Relaxed structures from a DFT study of these cases, among others:
- tricarbonyl(1,3-cyclohexadiene)ruthenium adsorbed on a full inhibitor layer of ethanol (bound by EtOH → C2H5O* + ½ H2; 5.7 per nm²) on bare Ru(0001)
- the reaction Ru(chd)(CO)3 → Ru(chd)(CO)2* + CO* (Ru(chd)(CO)3 = tricarbonyl(1,3-cyclohexadiene)ruthenium) at a full inhibitor layer of ethanol (bound by EtOH → C2H5O* + ½ H2; 5.7 per nm²) on bare Ru(0001)
- the reaction Ru(chd)(CO)3 → C9H7O3Ru* + H* (by C-H scission; Ru(chd)(CO)3 = tricarbonyl(1,3-cyclohexadiene)ruthenium) at a full inhibitor layer of ethanol (bound by EtOH → C2H5O* + ½ H2; 5.7 per nm²) on bare Ru(0001)
- the reaction [C2H5O]* + Ru(chd)(CO)3 → [C2H5O]Ru(chd)(CO)2* + CO (Ru(chd)(CO)3 = tricarbonyl(1,3-cyclohexadiene)ruthenium) at a full inhibitor layer of ethanol (bound by EtOH → C2H5O* + ½ H2; 5.7 per nm²) on bare Ru(0001)
- tricarbonyl(1,3-cyclohexadiene)ruthenium adsorbed on a full inhibitor layer of ethanol (bound by EtOH → C2H5O* + ½ H2; 5.7 per nm²), less one molecule per cell, on bare Ru(0001)
- the reaction Ru(chd)(CO)3 → C9H7O3Ru* + H* (by C-H scission; Ru(chd)(CO)3 = tricarbonyl(1,3-cyclohexadiene)ruthenium) at a full inhibitor layer of ethanol (bound by EtOH → C2H5O* + ½ H2; 5.7 per nm²), less one molecule per cell, on bare Ru(0001)
- the reaction Ru(chd)(CO)3 → Ru(chd)(CO)2* + CO* (Ru(chd)(CO)3 = tricarbonyl(1,3-cyclohexadiene)ruthenium) at a full inhibitor layer of ethanol (bound by EtOH → C2H5O* + ½ H2; 5.7 per nm²), less one molecule per cell, on bare Ru(0001)
- the reaction Ru(chd)(CO)3 → Ru(chd)(CO)3* (between the inhibitors; Ru(chd)(CO)3 = tricarbonyl(1,3-cyclohexadiene)ruthenium) at a full inhibitor layer of ethanol (bound by EtOH → C2H5O* + ½ H2; 5.7 per nm²), less one molecule per cell, on bare Ru(0001)

They can include metastable forms and reference structures, such as a clean host or a free molecule. Learned potentials proposed many of the starting structures, and made any amorphous part.

A slab (C27H53O12Ru101), relaxed in r2SCAN+rVV10 with the first 50 atoms held:
193
Lattice="13.485 0 0 -6.7425 11.6784 0 0 0 30" pbc="T T F"
Ru 0 1.557 6
Ru 2.697 1.557 6
Ru 5.394 1.557 6
Ru 8.091 1.557 6
Ru 10.788 1.557 6
Ru -1.349 3.893 6
Ru 1.348 3.893 6
Ru 4.045 3.893 6
Ru 6.742 3.893 6
Ru 9.439 3.893 6
Ru -2.697 6.229 6
Ru 0 6.229 6
Ru 2.697 6.229 6
Ru 5.394 6.229 6
Ru 8.091 6.229 6
Ru -4.046 8.564 6
Ru -1.349 8.564 6
Ru 1.348 8.564 6
Ru 4.045 8.564 6
Ru 6.742 8.564 6
Ru -5.394 10.9 6
Ru -2.697 10.9 6
Ru 0 10.9 6
Ru 2.697 10.9 6
Ru 5.394 10.9 6
Ru 1.348 0.779 8.126
Ru 4.045 0.779 8.126
Ru 6.742 0.779 8.126
Ru 9.439 0.779 8.126
Ru 12.136 0.779 8.126
Ru 0 3.114 8.126
Ru 2.697 3.114 8.126
Ru 5.394 3.114 8.126
Ru 8.091 3.114 8.126
Ru 10.788 3.114 8.126
Ru -1.349 5.45 8.126
Ru 1.348 5.45 8.126
Ru 4.045 5.45 8.126
Ru 6.742 5.45 8.126
Ru 9.439 5.45 8.126
Ru -2.697 7.786 8.126
Ru 0 7.786 8.126
Ru 2.697 7.786 8.126
Ru 5.394 7.786 8.126
Ru 8.091 7.786 8.126
Ru -4.046 10.121 8.126
Ru -1.349 10.121 8.126
Ru 1.348 10.121 8.126
Ru 4.045 10.121 8.126
Ru 6.742 10.121 8.126
Ru 0.017 1.548 10.247
Ru 2.679 1.547 10.245
Ru -1.351 3.907 10.247
Ru 4.054 3.903 10.243
Ru 0.005 6.226 10.223
Ru 8.105 6.239 10.243
Ru -4.051 8.55 10.24
Ru -1.333 8.566 10.247
Ru 6.744 8.561 10.22
Ru -0.009 10.898 10.247
Ru 2.71 10.892 10.242
Ru 10.777 1.55 10.251
Ru 5.401 1.555 10.254
Ru 8.09 1.571 10.259
Ru 1.354 3.898 10.278
Ru 6.743 3.877 10.253
Ru 9.44 3.887 10.25
Ru -2.691 6.216 10.273
Ru 2.701 6.217 10.272
Ru 5.387 6.221 10.274
Ru 1.344 8.565 10.269
Ru 4.049 8.57 10.266
Ru -5.398 10.915 10.283
Ru -2.691 10.907 10.251
Ru 5.389 10.896 10.282
Ru 4.048 0.821 12.298
Ru 6.777 0.754 12.308
Ru 9.396 0.764 12.307
Ru 12.124 0.814 12.294
Ru -0.032 3.094 12.286
Ru 2.749 3.114 12.295
Ru 5.355 3.097 12.312
Ru 10.835 3.088 12.302
Ru 8.106 3.161 12.325
Ru 6.759 5.418 12.291
Ru 9.419 5.424 12.295
Ru -1.323 5.473 12.314
Ru 1.343 5.457 12.326
Ru 4.04 5.468 12.304
Ru -2.723 7.815 12.285
Ru 0.012 7.754 12.307
Ru 2.729 7.768 12.306
Ru 5.409 7.768 12.302
Ru 8.05 7.796 12.299
Ru -4.001 10.106 12.285
Ru -1.386 10.081 12.316
Ru 1.31 10.148 12.286
Ru 6.739 10.078 12.295
Ru 1.343 0.76 12.385
Ru 4.013 10.107 12.376
O -1.338 2.381 13.849
O 6.722 8.499 13.845
O 8.068 0.001 13.865
O 4.026 2.369 13.872
O 8.243 4.652 13.915
O 0.007 6.266 13.858
O -2.693 9.297 13.861
O 1.379 0.841 14.37
H 3.178 7.992 14.41
O 3.909 9.945 14.387
H 1.971 9.273 14.674
H -3.136 5.963 14.942
C 3.023 9.015 14.897
H -5.249 10.539 14.919
H 6.608 11.207 14.894
H 4.066 4.732 15.052
C -5.829 11.45 15.148
H 6.655 6.215 15.155
H 6.385 1.434 15.274
C -1.329 2.485 15.267
C 3.875 2.605 15.271
C 8.718 4.607 15.255
C 0.079 6.343 15.286
H 5.04 6.906 15.262
C 6.622 8.361 15.264
C -2.616 9.333 15.28
H -1.466 11.134 15.316
C 1.218 11.662 15.282
H 9.365 3.728 15.36
H 5.581 3.907 15.425
H 2.115 5.698 15.439
H -3.207 11.39 15.369
H 10.168 1.724 15.49
H 2.805 2.577 15.496
H -1.58 3.523 15.529
H 0.937 4.381 15.484
H 8.872 6.747 15.509
H 11.415 0.483 15.583
H 7.979 2.116 15.579
H -0.306 2.28 15.594
C 4.508 3.923 15.643
C 9.492 5.856 15.616
C 6.066 7.007 15.623
H 0.312 7.381 15.553
H -1.791 8.68 15.591
H 5.973 9.166 15.621
H 0.607 10.794 15.563
H -0.913 6.101 15.685
H 7.623 8.505 15.688
H -3.549 8.922 15.684
C -2.399 10.754 15.735
H 2.222 11.513 15.689
C 7.335 1.261 15.785
H 4.352 1.78 15.812
C 1.134 5.403 15.816
C 11.171 1.511 15.866
H 7.854 4.476 15.92
C 3.17 8.832 16.401
C 1.024 0.071 16.636
H 9.85 5.804 16.649
H 4.352 4.146 16.702
H 6.076 6.859 16.706
H 4.174 8.511 16.673
H 2.462 8.083 16.765
H -2.356 10.817 16.826
H 2.044 0.358 16.897
H 0.357 0.881 16.935
H 7.157 1.203 16.863
H 1.159 5.427 16.91
H 2.966 9.779 16.907
H 11.162 1.591 16.957
H -5.986 10.861 17.216
H 6.565 3.563 17.72
H 9.001 4.012 17.843
H 8.759 2.407 18.486
O 3.848 6.086 18.532
O 8.343 7.454 18.467
C 8.557 3.468 18.676
C 7.058 3.685 18.679
C 4.852 5.863 19.039
C 7.641 6.722 19.002
H 5.321 2.843 19.779
C 6.307 3.289 19.833
H 9.9 4.718 19.845
Ru 6.514 5.472 19.907
C 9.184 3.908 20.006
H 9.75 3.084 20.457
C 8.122 4.372 20.979
C 6.885 3.651 21.073
C 6.068 6.574 21.403
H 8.496 4.801 21.904
H 6.361 3.491 22.008
O 5.838 7.221 22.32

A slab (C27H53O12Ru101), relaxed in r2SCAN+rVV10 with the first 50 atoms held:
193
Lattice="13.485 0 0 -6.7425 11.6784 0 0 0 30" pbc="T T F"
Ru 0 1.557 6
Ru 2.697 1.557 6
Ru 5.394 1.557 6
Ru 8.091 1.557 6
Ru 10.788 1.557 6
Ru -1.349 3.893 6
Ru 1.348 3.893 6
Ru 4.045 3.893 6
Ru 6.742 3.893 6
Ru 9.439 3.893 6
Ru -2.697 6.229 6
Ru 0 6.229 6
Ru 2.697 6.229 6
Ru 5.394 6.229 6
Ru 8.091 6.229 6
Ru -4.046 8.564 6
Ru -1.349 8.564 6
Ru 1.348 8.564 6
Ru 4.045 8.564 6
Ru 6.742 8.564 6
Ru -5.394 10.9 6
Ru -2.697 10.9 6
Ru 0 10.9 6
Ru 2.697 10.9 6
Ru 5.394 10.9 6
Ru 1.348 0.779 8.126
Ru 4.045 0.779 8.126
Ru 6.742 0.779 8.126
Ru 9.439 0.779 8.126
Ru 12.136 0.779 8.126
Ru 0 3.114 8.126
Ru 2.697 3.114 8.126
Ru 5.394 3.114 8.126
Ru 8.091 3.114 8.126
Ru 10.788 3.114 8.126
Ru -1.349 5.45 8.126
Ru 1.348 5.45 8.126
Ru 4.045 5.45 8.126
Ru 6.742 5.45 8.126
Ru 9.439 5.45 8.126
Ru -2.697 7.786 8.126
Ru 0 7.786 8.126
Ru 2.697 7.786 8.126
Ru 5.394 7.786 8.126
Ru 8.091 7.786 8.126
Ru -4.046 10.121 8.126
Ru -1.349 10.121 8.126
Ru 1.348 10.121 8.126
Ru 4.045 10.121 8.126
Ru 6.742 10.121 8.126
Ru 0.017 1.548 10.247
Ru 2.679 1.547 10.245
Ru -1.351 3.907 10.247
Ru 4.054 3.903 10.244
Ru 0.005 6.226 10.223
Ru 8.105 6.239 10.243
Ru -4.052 8.55 10.24
Ru -1.334 8.566 10.247
Ru 6.744 8.561 10.22
Ru -0.009 10.898 10.247
Ru 2.71 10.892 10.242
Ru 10.777 1.55 10.251
Ru 5.401 1.555 10.253
Ru 8.09 1.571 10.259
Ru 1.354 3.898 10.278
Ru 6.743 3.877 10.254
Ru 9.44 3.887 10.25
Ru -2.691 6.216 10.273
Ru 2.701 6.217 10.272
Ru 5.387 6.22 10.274
Ru 1.344 8.565 10.269
Ru 4.049 8.57 10.266
Ru -5.398 10.915 10.283
Ru -2.691 10.907 10.251
Ru 5.389 10.895 10.282
Ru 4.048 0.821 12.298
Ru 6.777 0.754 12.308
Ru 9.396 0.764 12.306
Ru 12.124 0.814 12.294
Ru -0.033 3.093 12.286
Ru 2.749 3.114 12.295
Ru 5.355 3.097 12.312
Ru 10.835 3.089 12.302
Ru 8.107 3.16 12.325
Ru 6.76 5.418 12.292
Ru 9.42 5.424 12.295
Ru -1.323 5.473 12.314
Ru 1.343 5.456 12.326
Ru 4.04 5.468 12.304
Ru -2.723 7.815 12.284
Ru 0.012 7.754 12.307
Ru 2.728 7.768 12.305
Ru 5.409 7.768 12.302
Ru 8.051 7.796 12.299
Ru -4.001 10.105 12.284
Ru -1.386 10.081 12.316
Ru 1.31 10.148 12.285
Ru 6.738 10.077 12.295
Ru 1.343 0.76 12.385
Ru 4.013 10.107 12.375
O -1.337 2.382 13.849
O 6.718 8.499 13.846
O 8.07 0.001 13.863
O 4.026 2.366 13.871
O 8.241 4.654 13.914
O 0.004 6.264 13.858
O -2.694 9.297 13.86
O 1.378 0.842 14.37
H 3.176 7.996 14.416
O 3.906 9.95 14.387
H 1.966 9.277 14.669
H -3.153 5.988 14.95
C 3.017 9.021 14.897
H -5.25 10.539 14.917
H 6.607 11.209 14.894
H 4.031 4.729 15.054
C -5.83 11.45 15.147
H 6.643 6.222 15.168
H 6.379 1.431 15.259
C -1.322 2.493 15.267
C 3.873 2.599 15.271
C 8.712 4.618 15.257
C 0.063 6.335 15.287
H 5.026 6.909 15.267
C 6.605 8.37 15.265
C -2.629 9.33 15.28
H -1.459 11.118 15.335
C 1.22 11.669 15.28
H 9.367 3.745 15.366
H 5.56 3.926 15.418
H -3.199 11.393 15.364
H 10.172 1.742 15.504
H 2.804 2.555 15.497
H -1.569 3.532 15.524
H 0.984 4.401 15.475
H 2.119 5.758 15.454
H 8.844 6.76 15.502
H 11.414 0.495 15.591
H 7.968 2.124 15.569
H -0.299 2.286 15.591
C 4.488 3.925 15.641
C 9.471 5.875 15.618
C 6.051 7.015 15.63
H 0.261 7.379 15.561
H -1.815 8.668 15.598
H 5.948 9.174 15.609
H 0.615 10.799 15.566
H -0.923 6.06 15.678
H 7.6 8.521 15.698
H -3.57 8.928 15.675
C -2.403 10.748 15.74
H 2.225 11.529 15.688
C 7.328 1.266 15.775
H 4.362 1.781 15.811
C 1.144 5.427 15.819
C 11.176 1.524 15.873
H 7.847 4.48 15.918
C 3.157 8.846 16.403
C 1.024 0.071 16.635
H 4.335 4.144 16.701
H 9.821 5.832 16.653
H 6.059 6.875 16.715
H 4.158 8.521 16.682
H 2.444 8.104 16.768
H -2.374 10.808 16.832
H 2.045 0.357 16.895
H 0.358 0.881 16.935
H 7.144 1.211 16.852
H 1.158 5.441 16.912
H 2.957 9.797 16.902
H 11.174 1.606 16.964
H -5.985 10.861 17.215
H 6.574 3.577 17.627
H 9 4.046 17.905
H 8.741 2.391 18.398
O 3.819 6.105 18.495
C 7.022 3.644 18.614
O 8.358 7.328 18.564
C 8.52 3.431 18.667
C 4.805 5.832 19.012
C 7.617 6.615 19.071
H 5.227 2.764 19.577
C 6.214 3.193 19.706
Ru 6.436 5.37 19.906
H 9.828 4.554 19.994
C 9.08 3.761 20.058
H 9.591 2.89 20.485
C 6.727 3.486 20.992
C 7.975 4.195 20.997
C 5.963 6.415 21.433
H 6.155 3.282 21.889
H 8.306 4.571 21.961
O 5.719 7.023 22.373

A slab (C27H53O12Ru101), relaxed in r2SCAN+rVV10 with the first 50 atoms held:
193
Lattice="13.485 0 0 -6.7425 11.6784 0 0 0 30" pbc="T T F"
Ru 0 1.557 6
Ru 2.697 1.557 6
Ru 5.394 1.557 6
Ru 8.091 1.557 6
Ru 10.788 1.557 6
Ru -1.349 3.893 6
Ru 1.348 3.893 6
Ru 4.045 3.893 6
Ru 6.742 3.893 6
Ru 9.439 3.893 6
Ru -2.697 6.229 6
Ru 0 6.229 6
Ru 2.697 6.229 6
Ru 5.394 6.229 6
Ru 8.091 6.229 6
Ru -4.046 8.564 6
Ru -1.349 8.564 6
Ru 1.348 8.564 6
Ru 4.045 8.564 6
Ru 6.742 8.564 6
Ru -5.394 10.9 6
Ru -2.697 10.9 6
Ru 0 10.9 6
Ru 2.697 10.9 6
Ru 5.394 10.9 6
Ru 1.348 0.779 8.126
Ru 4.045 0.779 8.126
Ru 6.742 0.779 8.126
Ru 9.439 0.779 8.126
Ru 12.136 0.779 8.126
Ru 0 3.114 8.126
Ru 2.697 3.114 8.126
Ru 5.394 3.114 8.126
Ru 8.091 3.114 8.126
Ru 10.788 3.114 8.126
Ru -1.349 5.45 8.126
Ru 1.348 5.45 8.126
Ru 4.045 5.45 8.126
Ru 6.742 5.45 8.126
Ru 9.439 5.45 8.126
Ru -2.697 7.786 8.126
Ru 0 7.786 8.126
Ru 2.697 7.786 8.126
Ru 5.394 7.786 8.126
Ru 8.091 7.786 8.126
Ru -4.046 10.121 8.126
Ru -1.349 10.121 8.126
Ru 1.348 10.121 8.126
Ru 4.045 10.121 8.126
Ru 6.742 10.121 8.126
Ru 5.407 1.56 10.236
Ru 8.088 1.574 10.245
Ru 10.77 1.556 10.226
Ru 1.341 3.89 10.214
Ru 4.041 3.892 10.248
Ru 6.729 3.89 10.245
Ru 8.1 6.219 10.187
Ru -4.049 8.572 10.239
Ru 6.742 8.563 10.249
Ru -2.701 10.9 10.228
Ru 2.687 10.901 10.22
Ru 2.684 1.548 10.251
Ru 0.006 1.557 10.257
Ru -1.341 3.894 10.267
Ru 9.433 3.905 10.281
Ru -2.686 6.221 10.285
Ru -0.009 6.22 10.264
Ru 2.691 6.24 10.255
Ru 5.401 6.217 10.267
Ru -1.336 8.559 10.253
Ru 1.351 8.566 10.257
Ru 4.034 8.552 10.257
Ru -5.411 10.901 10.279
Ru -0.005 10.904 10.278
Ru 5.405 10.889 10.264
Ru 8.09 7.748 12.247
Ru 9.413 0.72 12.284
Ru 4.029 0.787 12.268
Ru 12.129 0.798 12.274
Ru 2.643 3.121 12.258
Ru 10.811 3.067 12.274
Ru 1.337 5.397 12.271
Ru 4.04 5.478 12.306
Ru 9.403 5.477 12.295
Ru -2.679 7.817 12.295
Ru 0.017 7.783 12.301
Ru 2.663 7.767 12.346
Ru 5.401 7.842 12.306
Ru -4.004 10.086 12.279
Ru -1.399 10.095 12.297
Ru 1.35 10.143 12.299
Ru 6.705 10.053 12.342
Ru 4.001 10.151 12.26
Ru 1.373 0.726 12.361
Ru 6.723 0.8 12.384
Ru -0.022 3.077 12.408
Ru 5.385 3.131 12.377
Ru 6.746 5.43 12.433
Ru -1.365 5.465 12.375
Ru 8.157 3.097 12.463
O 12.114 2.243 13.829
O 1.418 3.882 13.835
O 8.044 6.376 13.837
C 5.517 1.552 13.899
C 5.535 4.641 13.922
O -2.71 9.466 13.898
O 2.535 10.997 13.867
O 6.051 8.807 14.049
O 1.574 0.773 14.321
O 4.466 1.014 14.333
C 8.695 3.207 14.297
H 0.384 7.833 14.337
O 2.479 7.82 14.335
O -1.309 5.346 14.357
O 4.588 5.311 14.417
H 1.169 6.243 14.565
H 10.186 5.695 14.733
H 4.192 9.467 14.697
Ru 6.56 3.062 14.788
C 1.295 7.308 14.816
H -5.323 10.468 14.847
H -2.222 7.056 15.019
H 6.7 11.417 15.028
O 9.563 3.351 15.096
H 2.891 4.353 15.106
C -2.307 5.962 15.122
C 5.17 9.199 15.106
H 0.965 11.524 15.052
C 2.055 11.484 15.129
H 9.154 0.829 15.22
C -1.034 2.311 15.217
H 2.275 2.681 15.239
C 1.997 3.735 15.156
C 7.795 6.44 15.245
H -2.811 11 15.239
C -5.696 11.458 15.151
H 0.025 2.062 15.273
C -2.674 9.922 15.256
H 6.716 6.434 15.378
H 7.967 8.557 15.426
H -0.53 9.952 15.35
H 11.501 0.422 15.499
H -1.181 3.348 15.507
H 5.594 10.088 15.581
H 8.217 5.531 15.674
H 4.609 7.203 15.685
H -4.006 7.668 15.694
H -3.517 9.483 15.787
C 8.408 7.661 15.862
C -1.375 9.556 15.923
C 11.636 1.355 16.049
H 4.035 3.278 16.003
H 0.339 4.839 15.965
H -1.256 8.477 15.999
H 2.467 9.591 16.013
C 4.981 8.116 16.147
H 10.658 1.762 16.293
C 1.134 4.189 16.323
C 1.16 7.472 16.322
C 2.497 10.638 16.298
C 4.999 2.968 16.366
C 1.391 0.033 16.608
C 5.937 3.994 16.641
H 5.697 5.049 16.61
C -2.257 5.571 16.592
H 1.012 8.505 16.619
H 3.508 10.876 16.622
H 6.498 0.225 16.656
H 8.464 1.799 16.709
C 7.434 2.132 16.745
H -2.429 4.502 16.715
H 0.319 6.889 16.691
H 5.905 7.92 16.692
H 2.47 0.005 16.764
H 4.328 0.983 16.757
H 2.073 7.098 16.791
H 1.031 1.01 16.937
H 0.677 3.359 16.86
C 7.251 3.519 16.868
H 8.229 7.666 16.942
H 4.236 8.455 16.872
H -1.346 9.972 16.934
H 12.161 1.126 16.979
H 8.098 4.182 16.978
H 1.749 4.747 17.032
H -1.304 5.827 17.057
H -3.043 6.103 17.136
H 1.823 10.792 17.145
C 6.432 1.137 17.248
C 5.018 1.707 17.187
H -5.81 10.945 17.24
H 4.646 1.942 18.193
H 6.706 0.851 18.273

A slab (C18H45O9Ru100), relaxed in r2SCAN+rVV10 with the first 50 atoms held:
172
Lattice="13.485 0 0 -6.7425 11.6784 0 0 0 25" pbc="T T F"
Ru 0 1.557 6
Ru 2.697 1.557 6
Ru 5.394 1.557 6
Ru 8.091 1.557 6
Ru 10.788 1.557 6
Ru -1.349 3.893 6
Ru 1.348 3.893 6
Ru 4.045 3.893 6
Ru 6.742 3.893 6
Ru 9.439 3.893 6
Ru -2.697 6.229 6
Ru 0 6.229 6
Ru 2.697 6.229 6
Ru 5.394 6.229 6
Ru 8.091 6.229 6
Ru -4.046 8.564 6
Ru -1.349 8.564 6
Ru 1.348 8.564 6
Ru 4.045 8.564 6
Ru 6.742 8.564 6
Ru -5.394 10.9 6
Ru -2.697 10.9 6
Ru 0 10.9 6
Ru 2.697 10.9 6
Ru 5.394 10.9 6
Ru 1.348 0.779 8.126
Ru 4.045 0.779 8.126
Ru 6.742 0.779 8.126
Ru 9.439 0.779 8.126
Ru 12.136 0.779 8.126
Ru 0 3.114 8.126
Ru 2.697 3.114 8.126
Ru 5.394 3.114 8.126
Ru 8.091 3.114 8.126
Ru 10.788 3.114 8.126
Ru -1.349 5.45 8.126
Ru 1.348 5.45 8.126
Ru 4.045 5.45 8.126
Ru 6.742 5.45 8.126
Ru 9.439 5.45 8.126
Ru -2.697 7.786 8.126
Ru 0 7.786 8.126
Ru 2.697 7.786 8.126
Ru 5.394 7.786 8.126
Ru 8.091 7.786 8.126
Ru -4.046 10.121 8.126
Ru -1.349 10.121 8.126
Ru 1.348 10.121 8.126
Ru 4.045 10.121 8.126
Ru 6.742 10.121 8.126
Ru 5.385 1.558 10.248
Ru 8.084 1.567 10.242
Ru 10.761 1.561 10.242
Ru 1.348 3.882 10.242
Ru 4.049 3.89 10.249
Ru 6.73 3.889 10.248
Ru -0.02 6.218 10.25
Ru 2.702 6.223 10.242
Ru 8.091 6.226 10.221
Ru -1.348 8.564 10.23
Ru 1.34 8.578 10.242
Ru -2.696 10.913 10.232
Ru 0.005 10.893 10.247
Ru 2.689 10.904 10.241
Ru 0.007 1.568 10.255
Ru 2.692 1.56 10.26
Ru -1.342 3.886 10.269
Ru 9.436 3.904 10.269
Ru -2.692 6.215 10.286
Ru 5.379 6.232 10.263
Ru -4.067 8.563 10.257
Ru 4.044 8.559 10.264
Ru 6.746 8.575 10.264
Ru -5.404 10.895 10.264
Ru 5.406 10.885 10.274
Ru 1.341 0.679 12.322
Ru 4.046 0.819 12.288
Ru 6.674 0.811 12.273
Ru 9.358 0.753 12.331
Ru 12.082 0.818 12.26
Ru 2.684 3.116 12.296
Ru 5.38 3.127 12.304
Ru 8.078 3.085 12.287
Ru 10.774 3.064 12.305
Ru 6.728 5.432 12.313
Ru 1.351 5.484 12.283
Ru 4.095 5.457 12.297
Ru 9.388 5.455 12.315
Ru 8.088 7.726 12.294
Ru -2.657 7.807 12.296
Ru 0.042 7.779 12.286
Ru 2.667 7.758 12.306
Ru 5.38 7.837 12.326
Ru -3.975 10.107 12.289
Ru -1.404 10.1 12.279
Ru 4.014 10.134 12.268
Ru 1.364 10.179 12.321
Ru 0.038 3.08 12.446
Ru -1.39 5.442 12.373
Ru 6.738 10.135 12.53
O 12.085 2.281 13.829
O 1.272 7.046 13.837
O 7.935 6.162 13.865
O -2.552 9.417 13.933
O 1.553 3.571 13.969
O 2.054 11.288 14.037
O 5.974 8.901 14.079
O -6.115 11.492 14.108
O -1.29 5.323 14.348
H 4.025 9.433 14.602
H 6.88 0.124 14.67
H -2.726 6.667 14.942
C 7.919 0.1 15.048
H 10.248 4.983 14.954
C 5.058 9.516 14.991
H -5.21 9.882 15.017
H -4.246 11.36 14.977
H 2.905 2.49 15.087
H -0.894 9.692 15.109
H 5.296 10.583 15.063
C -5.259 10.969 15.131
H 1.234 1.94 15.167
C 1.864 2.829 15.158
C -2.377 5.646 15.167
H 6.44 5.934 15.248
C 7.535 5.944 15.227
C 1.07 6.968 15.248
C -1.973 9.871 15.163
H -2.116 10.96 15.216
H 8.191 1.133 15.287
C 12.089 2.226 15.251
H 10.397 0.925 15.4
H 9.99 2.649 15.428
H -0.683 1.452 15.546
H 7.889 4.948 15.52
H 0.644 5.988 15.457
H 0.323 7.722 15.525
H -1.044 3.199 15.597
H 3.133 6.508 15.586
H 7.741 7.996 15.742
C 10.713 1.903 15.771
H 2.721 8.218 15.759
C 2.375 7.205 15.954
H 1.059 9.861 16.021
C 8.076 7.03 16.118
H 9.161 7.02 16.138
H 5.005 7.781 16.268
C 1.276 10.9 16.276
C 1.679 3.663 16.404
H 2.37 4.507 16.407
H -2.284 8.136 16.404
C 5.154 8.858 16.351
C -2.545 9.193 16.384
H -3.629 9.281 16.421
H 0.661 4.047 16.481
C -5.743 11.325 16.527
C -2.01 5.539 16.642
H 2.286 10.944 16.691
H 6.685 11.096 16.651
H 1.149 0.701 16.76
H 6.131 9.035 16.797
H 10.715 1.886 16.864
H -1.745 4.516 16.911
H -1.164 6.184 16.885
H 2.267 7.074 17.035
H 4.392 9.263 17.022
H 0.57 11.226 17.044
H 7.704 6.904 17.139
H 1.887 3.054 17.288
H -2.855 5.834 17.269
H -2.131 9.662 17.281
H -5.184 10.743 17.265
